Relaxed surfaces of CsHfCuTe3 (Cmcm)

Miller indices refer to the conventional cell with roughly a = 4.0 Å, b = 16.9 Å, c = 10.9 Å. A slab's termination, or an adsorbate's site, needn't be the most stable one. Unless it was free, the lattice is the bulk crystal's, which may come from another functional.

A (010) slab (8 Cs, 8 Cu, 8 Hf and 24 Te atoms), relaxed in r2SCAN:
48
Lattice="8.321 0 0 0 10.9492 0 0 0 33.6586" pbc="T T F"
Cs 0.05 8.212 8.558
Cs 6.151 2.737 8.708
Te 2.121 6.035 10.579
Te 6.222 6.05 10.566
Te 2.121 10.389 10.579
Te 6.222 10.374 10.566
Te 0.051 2.737 11.499
Te 4.063 2.737 11.546
Cu 2.08 8.212 11.975
Cu 6.212 8.212 11.992
Hf 0.02 5.476 12.511
Hf 0.02 10.948 12.511
Hf 4.157 0.002 12.558
Hf 4.157 5.473 12.558
Cu 6.226 2.737 13.02
Cu 2.028 2.737 13.172
Te 8.311 8.212 13.547
Te 4.154 8.212 13.573
Te 2.075 0.542 14.515
Te 6.262 0.582 14.469
Te 2.075 4.932 14.515
Te 6.262 4.893 14.469
Cs 2.065 8.212 16.798
Cs 6.241 8.212 16.772
Cs 0 2.737 16.887
Cs 4.175 2.737 16.86
Te 4.166 6.017 19.144
Te 4.166 10.407 19.144
Te 8.3 6.056 19.19
Te 8.3 10.368 19.19
Te 2.087 2.737 20.086
Te 6.251 2.737 20.111
Cu 4.213 8.212 20.486
Cu 0.015 8.212 20.639
Hf 6.221 0.001 21.148
Hf 2.084 5.476 21.101
Hf 6.221 5.473 21.148
Hf 2.084 10.947 21.101
Cu 0.029 2.737 21.667
Cu 4.16 2.737 21.684
Te 2.178 8.212 22.113
Te 6.19 8.212 22.16
Te 0.019 0.575 23.093
Te 4.12 0.561 23.079
Te 0.019 4.899 23.093
Te 4.12 4.914 23.079
Cs 0.09 8.212 24.951
Cs 6.19 2.737 25.101

A (011) slab (6 Cs, 6 Cu, 6 Hf and 18 Te atoms), relaxed in r2SCAN:
36
Lattice="4.1605 0 0 0 20.3786 0 0 0 30.8205" pbc="T T F"
Cu 0 5.337 8.797
Te 2.08 6.701 8.763
Te 0 2.889 9.251
Te 2.08 12.672 10.2
Hf 2.08 4.412 10.588
Cs 0 9.202 10.668
Te 2.08 16.45 10.947
Cs 0 19.774 10.902
Hf 0 14.473 11.112
Te 0 5.642 12.286
Te 2.08 2.066 12.572
Cu 2.08 12.715 12.794
Cu 0 3.319 13.485
Te 2.08 10.323 13.798
Te 0 14.008 13.816
Te 0 19.806 14.758
Cs 2.08 6.327 15.328
Hf 2.08 1.365 15.41
Hf 0 11.554 15.41
Cs 2.08 16.782 15.492
Te 0 3.303 16.062
Te 0 9.1 17.005
Te 2.08 12.785 17.023
Cu 0 19.789 17.336
Cu 2.08 10.394 18.027
Te 2.08 0.664 18.249
Te 0 17.467 18.535
Hf 0 8.636 19.708
Cs 0 3.335 19.918
Te 2.08 6.659 19.874
Cs 0 13.907 20.152
Hf 2.08 18.696 20.233
Te 2.08 10.437 20.621
Te 0 20.22 21.57
Cu 0 17.772 22.023
Te 2.08 16.408 22.057

A (001) slab (4 Cs, 4 Cu, 4 Hf and 12 Te atoms), relaxed in r2SCAN with the first 6 atoms held:
24
Lattice="4.1605 0 0 0 17.1873 0 0 0 27.3292" pbc="T T F"
Te 0 1.03 13.665
Cs 2.08 4.251 13.665
Cu 0 8.046 13.665
Te 2.08 9.624 13.665
Cs 0 12.845 13.665
Cu 2.08 16.639 13.665
Te 2.08 7.498 7.921
Cs 0 4.37 8.53
Cu 0 8.687 8.624
Te 2.08 1.522 9.919
Te 0 10.524 10.321
Hf 2.08 8.543 10.605
Hf 0 17.159 11.187
Te 2.08 15.176 11.426
Te 0 6.653 11.516
Te 2.08 15.247 15.813
Te 0 6.583 15.903
Hf 2.08 8.565 16.142
Hf 0 17.136 16.724
Te 2.08 1.931 17.009
Te 0 10.116 17.41
Cu 2.08 0.093 18.705
Cs 2.08 12.964 18.799
Te 0 16.092 19.408

A (130) slab (8 Cs, 8 Cu, 8 Hf and 24 Te atoms), relaxed in r2SCAN with the first 22 atoms held:
48
Lattice="10.6207 0 0 0 10.9492 0 0 0 29.202" pbc="T T F"
Cs 9.245 8.212 12.103
Te 2.453 8.212 12.312
Te 6.092 6.043 12.384
Te 6.092 10.381 12.384
Hf 3.286 0 12.918
Hf 3.286 5.475 12.918
Te 0.481 0.568 13.451
Te 4.12 2.737 13.523
Te 0.481 4.906 13.451
Cs 7.949 2.737 13.733
Cu 1.621 2.737 14.279
Cu 2.507 8.212 14.923
Cs 6.8 8.212 15.469
Te 0.008 8.212 15.679
Te 3.647 6.043 15.751
Te 3.647 10.381 15.751
Hf 0.842 0 16.284
Hf 0.842 5.475 16.284
Te 8.657 0.568 16.818
Te 8.657 4.906 16.818
Te 1.675 2.737 16.89
Cs 5.504 2.737 17.099
Cs 0.938 8.212 8.509
Te 8.393 5.999 8.837
Te 8.393 10.425 8.837
Te 4.737 8.212 8.885
Cu 7.239 8.212 8.898
Te 6.372 2.737 9.694
Hf 5.804 5.57 9.716
Hf 5.804 10.854 9.716
Cs 10.369 2.737 9.975
Te 2.959 0.546 10.067
Te 2.959 4.929 10.067
Cu 4.034 2.737 10.936
Cu 4.942 8.212 11.48
Cu 9.807 2.737 17.722
Cu 0.094 8.212 18.266
Te 1.169 6.02 19.135
Te 1.169 10.404 19.135
Cs 4.38 8.212 19.227
Hf 8.944 0.095 19.486
Hf 8.944 5.379 19.486
Te 8.377 8.212 19.508
Cu 7.51 2.737 20.304
Te 10.012 2.737 20.317
Te 6.356 0.524 20.365
Te 6.356 4.95 20.365
Cs 3.19 2.737 20.693
